Crystal record: Sc3As2Te (P63/mmc)

The starting structure is a guess, made by putting other elements into another crystal's structure, and relaxing or resizing it with learned potentials.

How was it computed?
Structure relaxed by r2SCAN in the program VASP. Also run on that structure: the hybrid HSE06 (VASP). Relaxed separately: PBEsol (VASP) and the machine-learned potential PET-OMat-S.

Computing times, on virtual CPUs of a shared Intel Xeon server
Method | k-points | One run
r2SCAN (VASP) | 9×9×2 | 4 min on 2 CPUs
PBEsol (VASP) | 9×9×2 | 3.6 min on 1 CPU
SCAN+rVV10 (VASP) | 9×9×2 | 6.1 min on 2 CPUs
revTPSS (VASP) | 9×9×2 | 34 min on 2 CPUs
HSE06 (VASP) | 8×8×2 | 20 min on 16 CPUs
PET-OMat-S | n/a | under 1 s on 1 CPU
One run is the wall time to compute the 12-atom cell from scratch, at fixed geometry with those k-points, plus any analysis of its bands, orbitals and charges, which differs between methods. HSE06 (VASP) takes its exact exchange from every second k-point along each axis.

HSE06 tends to make a metal's bands too wide and its moments too large, so a GGA is often nearer to measurement. The density of states is a broadened average over interpolated bands, and can be 20% or more from the value at the Fermi level itself.

What does the calculation predict?
Property | r2SCAN | HSE06 | PBEsol | PET-OMat-S
Formation energy (eV/atom) | −1.592 | n/a | −1.417 | −1.363
Volume per atom (Å³) | 22.12 | n/a | 21.31 | 22.19
Bulk modulus (GPa) | n/a | n/a | n/a | 75
Density of states within 0.4 eV of E_F (states/eV per atom) | 0.31 | 0.24 | 0.30 | n/a

It has no band gap in r2SCAN, and the states at the Fermi level are mainly Sc d. It has none in HSE06 either.

What is known of its stability?
At 0 K, PET-OMat-S finds no imaginary vibration in a supercell of 48 atoms.

Where are the atoms?
The crystal is hexagonal (P63/mmc). Its primitive cell in extended XYZ format, in Å:
12
Lattice="3.9591 0 0 -1.9796 3.4287 0 0 0 19.5535" pbc="T T T"
Sc 0 0 0
Sc 0 0 9.777
Sc 0 2.286 2.961
Sc 1.98 1.143 16.593
Sc 1.98 1.143 12.737
Sc 0 2.286 6.816
As 0 2.286 11.332
As 1.98 1.143 8.221
As 1.98 1.143 1.555
As 0 2.286 17.998
Te 0 0 4.888
Te 0 0 14.665